Relaxed structures from a DFT study of these cases:
- a 2-atom Ru cluster on bare IrO2(110)
- a single Ru adatom on bare IrO2(110)
- a 3-atom Ru cluster on bare IrO2(110)
- a 4-atom Ru cluster on bare IrO2(110)
- a 5-atom Ru cluster on bare IrO2(110)
- a 6-atom Ru cluster on bare IrO2(110)

They can include metastable forms and reference structures, such as a clean host or a free molecule. Learned potentials proposed many of the starting structures, and made any amorphous part.

A slab (Ir36O72Ru4, net moment 4.4 μB), relaxed in RPBE with the first 36 atoms held:
112
Lattice="11.395 0 0 -4.3741 10.5221 0 0 0 27.2" pbc="T T F"
O 0 0 2
O 8.767 1.754 2
O 6.139 3.507 2
O 3.51 5.261 2
O 0.882 7.015 2
O -1.746 8.768 2
O 2.398 0.748 3.21
Ir 4.383 0.877 3.21
Ir 10.081 0.877 3.21
O 6.369 1.006 3.21
O -0.23 2.501 3.21
Ir 1.755 2.63 3.21
Ir 7.453 2.63 3.21
O 3.741 2.76 3.21
O 8.536 4.255 3.21
Ir -0.873 4.384 3.21
Ir 4.824 4.384 3.21
O 1.112 4.514 3.21
O 5.908 6.008 3.21
Ir 2.196 6.138 3.21
Ir 7.894 6.138 3.21
O -1.516 6.267 3.21
O 3.28 7.762 3.21
Ir -0.432 7.892 3.21
Ir 5.266 7.892 3.21
O 7.251 8.021 3.21
O 0.652 9.516 3.21
Ir -3.06 9.645 3.21
Ir 2.638 9.645 3.21
O 4.623 9.775 3.21
O 0 0 4.419
O 8.767 1.754 4.419
O 6.139 3.507 4.419
O 3.51 5.261 4.419
O 0.882 7.015 4.419
O -1.746 8.768 4.419
O 4.268 0.674 5.175
O 1.617 2.414 5.178
O -1.021 4.172 5.172
O 7.749 5.96 5.177
O 5.12 7.687 5.187
O 2.514 9.436 5.184
O 4.116 3.321 6.347
O 1.487 5.073 6.348
O -1.14 6.829 6.334
O 7.62 8.586 6.347
O 6.75 1.565 6.355
Ir 3.041 1.701 6.412
Ir 8.733 1.697 6.437
Ir 0.404 3.461 6.417
Ir 6.102 3.453 6.434
Ir 3.474 5.204 6.448
Ir 9.171 5.215 6.409
Ir 0.849 6.959 6.43
Ir 6.533 6.967 6.435
Ir -1.786 8.713 6.426
Ir 3.917 8.712 6.447
O 4.997 10.333 6.358
Ir 1.3 10.46 6.428
Ir 6.982 10.469 6.437
O 1.952 0.076 6.505
O -0.679 1.831 6.48
O 8.088 3.587 6.506
O 5.458 5.338 6.53
O 2.834 7.088 6.53
O 0.205 8.844 6.513
O -0.87 4.451 7.648
O 4.457 0.961 7.667
O 1.798 2.647 7.665
O 7.951 6.236 7.675
O 5.306 7.958 7.72
O 2.692 9.717 7.712
O 6.041 3.382 8.447
O 0.816 6.919 8.438
O -1.836 8.616 8.432
O 8.654 1.595 8.46
O 3.433 5.143 8.473
O 6.926 10.355 8.452
O -0.308 2.396 9.265
O 2.342 0.618 9.648
Ir 4.319 0.744 9.614
Ir 7.8 6.03 9.633
Ir 10.014 0.776 9.707
Ir 1.653 2.506 9.681
Ir 7.343 2.53 9.74
Ir -0.964 4.244 9.713
Ir 4.752 4.245 9.747
O 8.419 4.153 9.684
O 1 4.413 9.717
Ir 2.095 6.048 9.722
Ir -0.509 7.768 9.727
Ir 5.187 7.785 9.703
O 0.588 9.392 9.698
Ir -3.097 9.509 9.717
Ir 2.577 9.521 9.688
O 5.821 5.9 9.773
O 3.212 7.646 9.802
O 6.294 0.877 9.876
O 3.679 2.604 9.851
O -1.609 6.142 9.865
O 7.175 7.906 9.871
O 4.548 9.664 9.973
O 0.812 6.931 10.933
O -1.773 8.706 10.926
O 8.794 1.802 11.047
O 6.081 3.425 10.956
O 3.295 4.997 11.043
O -4.317 10.517 11.034
Ru 0.525 1.725 11.9
Ru -1.323 3.193 11.859
Ru 2.138 3.617 12.033
Ru 0.354 3.816 13.457

A slab (Ir36O72Ru4, net moment 3.1 μB), relaxed in PBEsol with the first 36 atoms held:
112
Lattice="11.395 0 0 -4.3741 10.5221 0 0 0 27.2" pbc="T T F"
O 0 0 2
O 8.767 1.754 2
O 6.139 3.507 2
O 3.51 5.261 2
O 0.882 7.015 2
O -1.746 8.768 2
O 2.398 0.748 3.21
Ir 4.383 0.877 3.21
Ir 10.081 0.877 3.21
O 6.369 1.006 3.21
O -0.23 2.501 3.21
Ir 1.755 2.63 3.21
Ir 7.453 2.63 3.21
O 3.741 2.76 3.21
O 8.536 4.255 3.21
Ir -0.873 4.384 3.21
Ir 4.824 4.384 3.21
O 1.112 4.514 3.21
O 5.908 6.008 3.21
Ir 2.196 6.138 3.21
Ir 7.894 6.138 3.21
O -1.516 6.267 3.21
O 3.28 7.762 3.21
Ir -0.432 7.892 3.21
Ir 5.266 7.892 3.21
O 7.251 8.021 3.21
O 0.652 9.516 3.21
Ir -3.06 9.645 3.21
Ir 2.638 9.645 3.21
O 4.623 9.775 3.21
O 0 0 4.419
O 8.767 1.754 4.419
O 6.139 3.507 4.419
O 3.51 5.261 4.419
O 0.882 7.015 4.419
O -1.746 8.768 4.419
O 4.262 0.65 5.127
O 1.606 2.401 5.125
O -1.038 4.158 5.127
O 7.732 5.936 5.136
O 5.106 7.667 5.143
O 2.497 9.407 5.14
O 6.742 1.552 6.285
Ir 3.033 1.681 6.312
O 4.107 3.309 6.27
Ir 0.391 3.446 6.319
O 1.477 5.061 6.27
Ir 9.157 5.199 6.328
O -1.151 6.818 6.263
O 7.609 8.575 6.277
O 4.989 10.322 6.284
Ir 1.29 10.443 6.341
O 1.938 0.058 6.433
Ir 8.723 1.681 6.373
O -0.693 1.814 6.397
Ir 6.089 3.436 6.368
O 8.075 3.568 6.445
Ir 3.46 5.187 6.382
Ir 0.835 6.943 6.365
Ir 6.522 6.95 6.352
Ir -1.799 8.697 6.359
Ir 3.905 8.695 6.361
O 0.191 8.825 6.446
Ir 6.97 10.456 6.371
O 5.443 5.319 6.467
O 2.819 7.068 6.467
O 4.451 0.957 7.529
O 1.783 2.624 7.51
O -0.856 4.45 7.521
O 7.947 6.234 7.55
O 5.305 7.956 7.589
O 2.684 9.711 7.58
O 6.005 3.349 8.325
O 0.785 6.882 8.317
O -1.869 8.571 8.309
O 6.904 10.335 8.341
O 8.637 1.559 8.352
O 3.385 5.094 8.354
O -0.361 2.364 9.042
Ir 4.268 0.674 9.431
O 2.297 0.544 9.456
Ir 1.607 2.416 9.455
O 8.352 4.097 9.503
Ir -1.034 4.199 9.519
Ir 7.733 5.968 9.461
Ir -0.558 7.707 9.55
Ir 5.138 7.726 9.521
O 0.547 9.332 9.532
Ir -3.147 9.438 9.546
Ir 2.532 9.466 9.51
Ir 9.982 0.734 9.562
O 3.616 2.526 9.632
Ir 7.278 2.459 9.564
Ir 4.679 4.168 9.579
O 5.757 5.838 9.608
Ir 2.06 6.01 9.556
O 3.174 7.606 9.639
O 6.234 0.814 9.66
O 0.959 4.339 9.677
O -1.671 6.086 9.659
O 7.121 7.841 9.664
O 4.509 9.611 9.756
O 6.013 3.351 10.741
O 0.754 6.87 10.729
O -1.822 8.633 10.713
O 8.671 1.664 10.848
O 3.207 4.881 10.824
O 7.04 10.432 10.824
Ru 0.323 1.702 11.574
Ru 9.817 3.129 11.563
Ru 1.678 3.74 11.62
Ru -0.006 3.665 13.154

A slab (Ir36O72Ru5, net moment 6.1 μB), relaxed in r2SCAN+rVV10 with the first 36 atoms held:
113
Lattice="11.395 0 0 -4.3741 10.5221 0 0 0 27.2" pbc="T T F"
O 0 0 2
O 8.767 1.754 2
O 6.139 3.507 2
O 3.51 5.261 2
O 0.882 7.015 2
O -1.746 8.768 2
O 2.398 0.748 3.21
Ir 4.383 0.877 3.21
Ir 10.081 0.877 3.21
O 6.369 1.006 3.21
O -0.23 2.501 3.21
Ir 1.755 2.63 3.21
Ir 7.453 2.63 3.21
O 3.741 2.76 3.21
O 8.536 4.255 3.21
Ir -0.873 4.384 3.21
Ir 4.824 4.384 3.21
O 1.112 4.514 3.21
O 5.908 6.008 3.21
Ir 2.196 6.138 3.21
Ir 7.894 6.138 3.21
O -1.516 6.267 3.21
O 3.28 7.762 3.21
Ir -0.432 7.892 3.21
Ir 5.266 7.892 3.21
O 7.251 8.021 3.21
O 0.652 9.516 3.21
Ir -3.06 9.645 3.21
Ir 2.638 9.645 3.21
O 4.623 9.775 3.21
O 0 0 4.419
O 8.767 1.754 4.419
O 6.139 3.507 4.419
O 3.51 5.261 4.419
O 0.882 7.015 4.419
O -1.746 8.768 4.419
O 4.452 0.972 5.12
O 1.82 2.769 5.12
O -0.823 4.511 5.126
O 7.99 6.294 5.133
O 5.369 8.008 5.133
O 2.746 9.748 5.122
Ir 5.744 0.027 6.322
O 2.01 0.178 6.301
Ir 3.09 1.802 6.322
O -0.614 1.929 6.31
Ir 0.458 3.562 6.333
O 8.152 3.682 6.311
O 5.528 5.433 6.309
O 2.9 7.183 6.308
Ir 3.986 8.8 6.349
O 0.272 8.938 6.305
Ir 0.026 0.044 6.369
O 6.818 1.662 6.38
Ir 8.8 1.796 6.367
O 4.185 3.424 6.381
Ir 6.171 3.552 6.354
O 1.551 5.181 6.406
Ir -2.169 5.313 6.358
Ir 3.542 5.306 6.371
O -1.076 6.932 6.425
Ir 0.913 7.058 6.368
Ir 6.612 7.056 6.365
O 7.693 8.683 6.434
Ir -1.718 8.813 6.371
O 5.065 10.431 6.414
O 4.404 0.87 7.498
O 1.752 2.706 7.536
O 2.627 9.577 7.55
O -0.916 4.343 7.573
O 7.867 6.102 7.604
O 5.233 7.832 7.596
O 0.034 0.077 8.329
O 8.864 1.86 8.33
O 6.251 3.684 8.301
O 3.588 5.41 8.339
O 0.948 7.095 8.332
O -1.695 8.817 8.331
O 2.446 0.835 9.184
O 6.429 1.11 9.228
O 3.802 2.851 9.26
Ir 4.435 0.966 9.441
Ir 1.816 2.713 9.514
Ir 7.516 2.74 9.516
Ir -0.82 4.494 9.494
Ir 4.887 4.481 9.528
Ir 7.953 6.245 9.539
Ir 5.33 7.976 9.529
O 0.738 9.601 9.542
Ir -2.996 9.741 9.525
Ir 10.148 0.963 9.58
O 1.15 4.611 9.577
Ir 2.23 6.231 9.593
O -1.457 6.375 9.609
Ir -0.333 7.979 9.568
Ir 2.713 9.755 9.581
O 4.717 9.847 9.612
O -0.193 2.618 9.677
O 8.601 4.365 9.714
O 5.973 6.101 9.731
O 3.342 7.862 9.731
O 7.31 8.114 9.687
O 0.189 0.239 10.822
O 8.71 1.731 10.843
O 6.075 3.394 10.764
O 3.472 5.162 10.825
O 0.93 7.102 10.762
O -1.542 9.053 10.822
Ru 7.244 0.629 11.584
Ru 3.396 0.248 11.689
Ru 5.144 1.863 11.713
Ru 3.164 3.353 11.708
Ru 1.532 1.544 11.754

A slab (Ir36O72Ru5, net moment 3.6 μB), relaxed in r2SCAN+rVV10 with the first 36 atoms held:
113
Lattice="11.395 0 0 -4.3741 10.5221 0 0 0 27.2" pbc="T T F"
O 0 0 2
O 8.767 1.754 2
O 6.139 3.507 2
O 3.51 5.261 2
O 0.882 7.015 2
O -1.746 8.768 2
O 2.398 0.748 3.21
Ir 4.383 0.877 3.21
Ir 10.081 0.877 3.21
O 6.369 1.006 3.21
O -0.23 2.501 3.21
Ir 1.755 2.63 3.21
Ir 7.453 2.63 3.21
O 3.741 2.76 3.21
O 8.536 4.255 3.21
Ir -0.873 4.384 3.21
Ir 4.824 4.384 3.21
O 1.112 4.514 3.21
O 5.908 6.008 3.21
Ir 2.196 6.138 3.21
Ir 7.894 6.138 3.21
O -1.516 6.267 3.21
O 3.28 7.762 3.21
Ir -0.432 7.892 3.21
Ir 5.266 7.892 3.21
O 7.251 8.021 3.21
O 0.652 9.516 3.21
Ir -3.06 9.645 3.21
Ir 2.638 9.645 3.21
O 4.623 9.775 3.21
O 0 0 4.419
O 8.767 1.754 4.419
O 6.139 3.507 4.419
O 3.51 5.261 4.419
O 0.882 7.015 4.419
O -1.746 8.768 4.419
O 4.385 0.833 5.123
O 1.744 2.6 5.124
O -0.899 4.36 5.124
O 7.852 6.122 5.123
O 5.223 7.848 5.133
O 2.615 9.591 5.133
O 6.779 1.613 6.348
Ir 3.069 1.74 6.328
O 4.148 3.368 6.345
Ir 0.435 3.497 6.34
O 1.518 5.121 6.339
Ir 9.196 5.255 6.328
O -1.111 6.877 6.344
Ir 6.563 7.013 6.348
O 7.654 8.632 6.348
Ir 1.328 10.505 6.348
O 1.982 0.118 6.368
Ir 8.761 1.743 6.369
O -0.649 1.873 6.357
Ir 6.132 3.498 6.364
O 8.116 3.629 6.369
Ir 3.504 5.253 6.371
O 5.487 5.382 6.38
Ir 0.877 7.005 6.371
O 2.861 7.135 6.393
Ir -1.752 8.758 6.364
Ir 3.945 8.759 6.365
O 0.236 8.886 6.38
O 5.029 10.383 6.357
Ir 7.013 10.512 6.369
O 4.404 0.893 7.549
O 1.784 2.605 7.536
O -0.908 4.4 7.537
O 7.902 6.165 7.549
O 5.279 7.917 7.595
O 2.656 9.667 7.595
O 8.716 1.705 8.329
O 6.123 3.485 8.321
O 3.532 5.266 8.33
O 0.878 7.036 8.33
O -1.761 8.745 8.321
O 6.995 10.456 8.329
O -0.244 2.481 9.207
O 1.095 4.487 9.216
Ir 4.386 0.84 9.464
Ir 10.07 0.861 9.515
Ir 1.729 2.614 9.522
Ir -0.878 4.353 9.522
Ir 2.176 6.107 9.516
Ir 7.859 6.125 9.464
Ir 5.237 7.875 9.529
Ir 2.634 9.613 9.529
O 2.414 0.714 9.585
O 6.365 0.978 9.629
Ir 7.424 2.633 9.566
O 3.746 2.71 9.6
Ir 4.822 4.333 9.567
O 8.499 4.257 9.585
O 5.88 5.99 9.616
O -1.564 6.253 9.599
Ir -0.478 7.869 9.567
O 7.227 8.007 9.628
O 0.646 9.482 9.616
Ir -3.046 9.619 9.566
O 3.262 7.734 9.708
O 4.611 9.756 9.718
O 6.126 3.488 10.747
O -1.76 8.748 10.747
O 0.114 0.175 10.811
O 8.885 1.926 10.811
O 3.361 5.044 10.813
O 0.74 6.793 10.813
Ru 0.696 1.843 11.795
Ru -1.193 3.104 11.795
Ru 2.045 3.864 11.797
Ru 0.155 5.126 11.797
Ru 0.428 3.488 13.663

A slab (Ir36O72Ru5, net moment 0.7 μB), relaxed in r2SCAN+rVV10 with the first 36 atoms held:
113
Lattice="11.395 0 0 -4.3741 10.5221 0 0 0 27.2" pbc="T T F"
O 0 0 2
O 8.767 1.754 2
O 6.139 3.507 2
O 3.51 5.261 2
O 0.882 7.015 2
O -1.746 8.768 2
O 2.398 0.748 3.21
Ir 4.383 0.877 3.21
Ir 10.081 0.877 3.21
O 6.369 1.006 3.21
O -0.23 2.501 3.21
Ir 1.755 2.63 3.21
Ir 7.453 2.63 3.21
O 3.741 2.76 3.21
O 8.536 4.255 3.21
Ir -0.873 4.384 3.21
Ir 4.824 4.384 3.21
O 1.112 4.514 3.21
O 5.908 6.008 3.21
Ir 2.196 6.138 3.21
Ir 7.894 6.138 3.21
O -1.516 6.267 3.21
O 3.28 7.762 3.21
Ir -0.432 7.892 3.21
Ir 5.266 7.892 3.21
O 7.251 8.021 3.21
O 0.652 9.516 3.21
Ir -3.06 9.645 3.21
Ir 2.638 9.645 3.21
O 4.623 9.775 3.21
O 0 0 4.419
O 8.767 1.754 4.419
O 6.139 3.507 4.419
O 3.51 5.261 4.419
O 0.882 7.015 4.419
O -1.746 8.768 4.419
O 4.455 0.975 5.118
O 1.833 2.79 5.118
O -0.817 4.524 5.127
O 8.008 6.322 5.133
O 5.377 8.02 5.133
O 2.756 9.762 5.121
Ir 5.746 0.027 6.321
O 2.009 0.18 6.296
Ir 3.09 1.804 6.318
O -0.612 1.931 6.303
Ir 0.458 3.565 6.33
O 8.153 3.684 6.304
O 5.529 5.436 6.301
O 2.901 7.185 6.305
Ir 3.988 8.8 6.349
O 0.273 8.938 6.302
Ir 0.026 0.046 6.368
O 6.818 1.663 6.378
Ir 8.801 1.798 6.366
O 4.186 3.425 6.376
Ir 6.172 3.554 6.351
O 1.549 5.182 6.407
Ir -2.168 5.315 6.357
Ir 3.542 5.307 6.37
O -1.075 6.932 6.43
Ir 0.914 7.059 6.368
Ir 6.614 7.058 6.365
O 7.693 8.685 6.437
Ir -1.717 8.815 6.371
O 5.066 10.431 6.416
O 4.397 0.861 7.492
O 1.75 2.706 7.53
O -0.935 4.316 7.573
O 7.86 6.09 7.602
O 5.22 7.813 7.598
O 2.627 9.573 7.552
O 0.032 0.083 8.328
O 8.866 1.859 8.325
O 6.258 3.694 8.294
O 3.584 5.412 8.338
O 0.953 7.098 8.333
O -1.692 8.822 8.329
O 2.45 0.835 9.181
O 6.428 1.119 9.201
O 3.812 2.853 9.199
Ir 4.439 0.971 9.431
Ir 1.83 2.712 9.507
Ir 7.519 2.748 9.506
Ir -0.813 4.498 9.493
Ir 4.888 4.484 9.521
Ir 7.954 6.251 9.536
Ir 5.327 7.983 9.529
Ir -2.998 9.747 9.522
Ir 10.144 0.966 9.579
O 1.157 4.612 9.572
Ir 2.233 6.231 9.596
O -1.454 6.38 9.597
Ir -0.33 7.985 9.566
O 0.739 9.606 9.551
Ir 2.709 9.766 9.578
O 4.712 9.853 9.607
O -0.188 2.62 9.691
O 8.607 4.372 9.716
O 5.972 6.109 9.735
O 3.342 7.865 9.741
O 7.308 8.119 9.676
O 0.182 0.234 10.827
O 8.696 1.731 10.841
O 6.098 3.421 10.755
O 3.475 5.141 10.827
O 0.928 7.099 10.762
O -1.546 9.068 10.818
Ru 7.235 0.65 11.62
Ru 3.388 0.253 11.692
Ru 1.524 1.55 11.74
Ru 5.19 1.875 11.676
Ru 3.195 3.315 11.72

A slab (Ir36O72Ru5, net moment 1.9 μB), relaxed in r2SCAN+rVV10 with the first 36 atoms held:
113
Lattice="11.395 0 0 -4.3741 10.5221 0 0 0 27.2" pbc="T T F"
O 0 0 2
O 8.767 1.754 2
O 6.139 3.507 2
O 3.51 5.261 2
O 0.882 7.015 2
O -1.746 8.768 2
O 2.398 0.748 3.21
Ir 4.383 0.877 3.21
Ir 10.081 0.877 3.21
O 6.369 1.006 3.21
O -0.23 2.501 3.21
Ir 1.755 2.63 3.21
Ir 7.453 2.63 3.21
O 3.741 2.76 3.21
O 8.536 4.255 3.21
Ir -0.873 4.384 3.21
Ir 4.824 4.384 3.21
O 1.112 4.514 3.21
O 5.908 6.008 3.21
Ir 2.196 6.138 3.21
Ir 7.894 6.138 3.21
O -1.516 6.267 3.21
O 3.28 7.762 3.21
Ir -0.432 7.892 3.21
Ir 5.266 7.892 3.21
O 7.251 8.021 3.21
O 0.652 9.516 3.21
Ir -3.06 9.645 3.21
Ir 2.638 9.645 3.21
O 4.623 9.775 3.21
O 0 0 4.419
O 8.767 1.754 4.419
O 6.139 3.507 4.419
O 3.51 5.261 4.419
O 0.882 7.015 4.419
O -1.746 8.768 4.419
O 4.503 1.008 5.122
O 1.876 2.8 5.121
O -0.763 4.559 5.121
O 7.969 6.298 5.122
O 5.384 8.093 5.132
O 2.778 9.832 5.132
Ir 5.744 0.042 6.348
O 2.019 0.183 6.292
Ir 3.113 1.799 6.325
O -0.605 1.94 6.296
Ir 0.477 3.561 6.336
O 8.161 3.688 6.292
Ir -2.162 5.318 6.325
O 5.525 5.444 6.292
Ir 6.601 7.074 6.348
O 2.903 7.197 6.297
O 0.278 8.946 6.292
Ir 0.034 0.053 6.371
O 6.817 1.674 6.434
Ir 8.803 1.805 6.371
O 4.194 3.425 6.412
Ir 6.175 3.56 6.362
O 1.561 5.186 6.393
Ir 3.545 5.314 6.364
O -1.075 6.941 6.412
Ir 0.918 7.067 6.364
O 7.696 8.691 6.433
Ir -1.711 8.822 6.362
Ir 3.987 8.821 6.364
O 5.071 10.446 6.446
O 1.804 2.629 7.535
O -0.893 4.428 7.535
O 4.329 0.778 7.55
O 7.823 6.05 7.55
O 5.219 7.824 7.594
O 2.593 9.576 7.594
O 0.07 0.079 8.33
O 8.812 1.849 8.33
O 6.217 3.623 8.317
O 3.624 5.401 8.322
O 0.968 7.173 8.322
O -1.669 8.885 8.317
O -0.146 2.628 9.238
O 1.194 4.636 9.178
Ir 4.491 0.995 9.456
Ir 10.168 1.007 9.516
Ir 1.83 2.766 9.506
O 3.848 2.862 9.549
Ir -0.777 4.505 9.506
Ir 2.274 6.255 9.505
Ir 7.962 6.283 9.456
O -1.462 6.405 9.55
Ir 5.338 8.028 9.522
Ir 2.735 9.764 9.522
O 2.514 0.867 9.618
O 6.466 1.125 9.584
Ir 7.524 2.786 9.563
O 8.602 4.408 9.618
Ir 4.922 4.484 9.559
O 5.981 6.137 9.634
Ir -0.377 8.02 9.559
O 7.324 8.156 9.584
O 0.742 9.633 9.634
Ir -2.944 9.771 9.563
O 3.36 7.881 9.716
O 4.707 9.901 9.683
O 6.209 3.618 10.74
O -1.671 8.876 10.74
O 0.209 0.312 10.818
O 8.975 2.066 10.817
O 3.455 5.185 10.809
O 0.834 6.934 10.809
Ru 0.79 1.974 11.792
Ru -1.108 3.241 11.792
Ru 2.127 4.029 11.785
Ru 0.275 5.264 11.785
Ru 0.454 3.527 13.659

A slab (Ir36O72Ru5, net moment 1.2 μB), relaxed in RPBE with the first 36 atoms held:
113
Lattice="11.395 0 0 -4.3741 10.5221 0 0 0 27.2" pbc="T T F"
O 0 0 2
O 8.767 1.754 2
O 6.139 3.507 2
O 3.51 5.261 2
O 0.882 7.015 2
O -1.746 8.768 2
O 2.398 0.748 3.21
Ir 4.383 0.877 3.21
Ir 10.081 0.877 3.21
O 6.369 1.006 3.21
O -0.23 2.501 3.21
Ir 1.755 2.63 3.21
Ir 7.453 2.63 3.21
O 3.741 2.76 3.21
O 8.536 4.255 3.21
Ir -0.873 4.384 3.21
Ir 4.824 4.384 3.21
O 1.112 4.514 3.21
O 5.908 6.008 3.21
Ir 2.196 6.138 3.21
Ir 7.894 6.138 3.21
O -1.516 6.267 3.21
O 3.28 7.762 3.21
Ir -0.432 7.892 3.21
Ir 5.266 7.892 3.21
O 7.251 8.021 3.21
O 0.652 9.516 3.21
Ir -3.06 9.645 3.21
Ir 2.638 9.645 3.21
O 4.623 9.775 3.21
O 0 0 4.419
O 8.767 1.754 4.419
O 6.139 3.507 4.419
O 3.51 5.261 4.419
O 0.882 7.015 4.419
O -1.746 8.768 4.419
O 4.504 1.052 5.174
O 1.865 2.834 5.176
O -0.785 4.565 5.179
O 8.008 6.322 5.188
O 5.391 8.046 5.188
O 2.78 9.802 5.176
Ir 0.025 0.048 6.434
Ir 5.747 0.025 6.408
O 2.011 0.184 6.357
Ir 3.088 1.803 6.407
Ir 8.803 1.798 6.433
O -0.61 1.937 6.361
Ir 0.458 3.566 6.42
Ir 6.172 3.554 6.417
O 8.158 3.688 6.368
Ir -2.167 5.317 6.443
Ir 3.543 5.308 6.442
O 5.531 5.441 6.367
Ir 0.915 7.06 6.436
O 2.905 7.189 6.37
Ir -1.717 8.816 6.437
Ir 3.988 8.802 6.438
O 0.276 8.942 6.36
O 6.819 1.662 6.465
O 4.185 3.425 6.464
O 1.551 5.181 6.497
O -1.075 6.933 6.514
Ir 6.614 7.06 6.452
O 7.692 8.685 6.518
O 5.064 10.431 6.498
O 4.381 0.829 7.616
O 1.725 2.683 7.665
O -0.935 4.326 7.699
O 7.866 6.104 7.729
O 5.23 7.822 7.727
O 2.628 9.563 7.679
O 8.878 1.863 8.45
O 6.264 3.7 8.411
O -1.702 8.812 8.449
O 0.024 0.077 8.453
O 3.588 5.424 8.47
O 0.956 7.098 8.466
O 6.424 1.114 9.314
O 3.815 2.845 9.267
O 2.441 0.825 9.362
Ir 4.436 0.966 9.596
Ir 1.847 2.707 9.699
Ir 7.515 2.737 9.673
Ir -0.812 4.49 9.672
Ir 4.883 4.468 9.691
Ir 7.946 6.241 9.727
Ir -0.337 7.975 9.741
Ir 5.317 7.978 9.722
Ir -3.007 9.736 9.693
Ir 10.148 0.966 9.758
O 1.16 4.606 9.77
Ir 2.231 6.231 9.784
O -1.46 6.372 9.792
O 0.739 9.599 9.763
Ir 2.707 9.787 9.801
O 4.711 9.855 9.813
O -0.187 2.623 9.919
O 8.606 4.363 9.93
O 7.302 8.111 9.877
O 5.964 6.101 9.965
O 3.339 7.875 9.989
O 6.112 3.429 10.949
O 0.198 0.241 11.038
O 0.917 7.087 10.98
O -1.57 9.036 11.019
O 8.677 1.73 11.06
O 3.479 5.122 11.056
Ru 3.357 0.227 11.941
Ru 7.229 0.649 11.889
Ru 5.161 1.859 11.876
Ru 1.522 1.605 11.994
Ru 3.212 3.322 11.978

A slab (Ir36O72Ru5, net moment 0.6 μB), relaxed in PBEsol with the first 36 atoms held:
113
Lattice="11.395 0 0 -4.3741 10.5221 0 0 0 27.2" pbc="T T F"
O 0 0 2
O 8.767 1.754 2
O 6.139 3.507 2
O 3.51 5.261 2
O 0.882 7.015 2
O -1.746 8.768 2
O 2.398 0.748 3.21
Ir 4.383 0.877 3.21
Ir 10.081 0.877 3.21
O 6.369 1.006 3.21
O -0.23 2.501 3.21
Ir 1.755 2.63 3.21
Ir 7.453 2.63 3.21
O 3.741 2.76 3.21
O 8.536 4.255 3.21
Ir -0.873 4.384 3.21
Ir 4.824 4.384 3.21
O 1.112 4.514 3.21
O 5.908 6.008 3.21
Ir 2.196 6.138 3.21
Ir 7.894 6.138 3.21
O -1.516 6.267 3.21
O 3.28 7.762 3.21
Ir -0.432 7.892 3.21
Ir 5.266 7.892 3.21
O 7.251 8.021 3.21
O 0.652 9.516 3.21
Ir -3.06 9.645 3.21
Ir 2.638 9.645 3.21
O 4.623 9.775 3.21
O 0 0 4.419
O 8.767 1.754 4.419
O 6.139 3.507 4.419
O 3.51 5.261 4.419
O 0.882 7.015 4.419
O -1.746 8.768 4.419
O 4.511 1.054 5.124
O 1.868 2.849 5.127
O -0.784 4.579 5.136
O 8.017 6.34 5.146
O 5.402 8.058 5.146
O 2.794 9.81 5.133
Ir 5.755 0.033 6.317
O 2.015 0.189 6.282
Ir 3.094 1.814 6.308
O -0.608 1.943 6.295
Ir 0.459 3.581 6.33
O 8.16 3.691 6.303
O 5.534 5.445 6.3
O 2.908 7.194 6.302
O 0.278 8.946 6.289
Ir 0.033 0.057 6.37
O 6.827 1.674 6.385
Ir 8.808 1.804 6.371
O 4.193 3.437 6.382
Ir 6.177 3.561 6.354
O 1.557 5.196 6.425
Ir -2.164 5.326 6.36
Ir 3.548 5.317 6.375
O -1.068 6.944 6.449
Ir 0.921 7.07 6.37
Ir 6.62 7.068 6.371
O 7.7 8.697 6.45
Ir -1.712 8.824 6.372
Ir 3.999 8.809 6.354
O 5.076 10.442 6.434
O 4.381 0.834 7.47
O 1.735 2.697 7.522
O -0.941 4.319 7.568
O 7.862 6.096 7.604
O 5.233 7.824 7.6
O 2.634 9.572 7.556
O 0.046 0.097 8.337
O 8.886 1.873 8.339
O 6.271 3.708 8.306
O 3.598 5.444 8.35
O 0.966 7.121 8.343
O -1.693 8.832 8.335
O 3.839 2.871 9.048
O 6.434 1.141 9.086
O 2.466 0.858 9.162
Ir 4.461 1 9.395
Ir 1.874 2.739 9.485
Ir 7.534 2.763 9.521
Ir -0.794 4.529 9.496
Ir 4.895 4.496 9.53
Ir 5.339 8.016 9.546
Ir -2.979 9.772 9.534
Ir 10.183 1.004 9.596
O 1.175 4.642 9.572
Ir 2.246 6.267 9.609
Ir 7.962 6.275 9.551
O -1.448 6.402 9.629
Ir -0.319 8.012 9.573
O 0.761 9.634 9.565
Ir 2.727 9.822 9.593
O -0.153 2.663 9.712
O 8.624 4.397 9.738
O 7.321 8.139 9.719
O 4.739 9.888 9.651
O 5.98 6.138 9.772
O 3.355 7.921 9.78
O 0.283 0.352 10.826
O 8.744 1.785 10.845
O 6.114 3.46 10.751
O 3.467 5.137 10.838
O 0.938 7.126 10.768
O -1.516 9.117 10.801
Ru 7.237 0.775 11.559
Ru 5.181 1.899 11.615
Ru 3.377 0.314 11.653
Ru 1.546 1.704 11.746
Ru 3.196 3.347 11.655
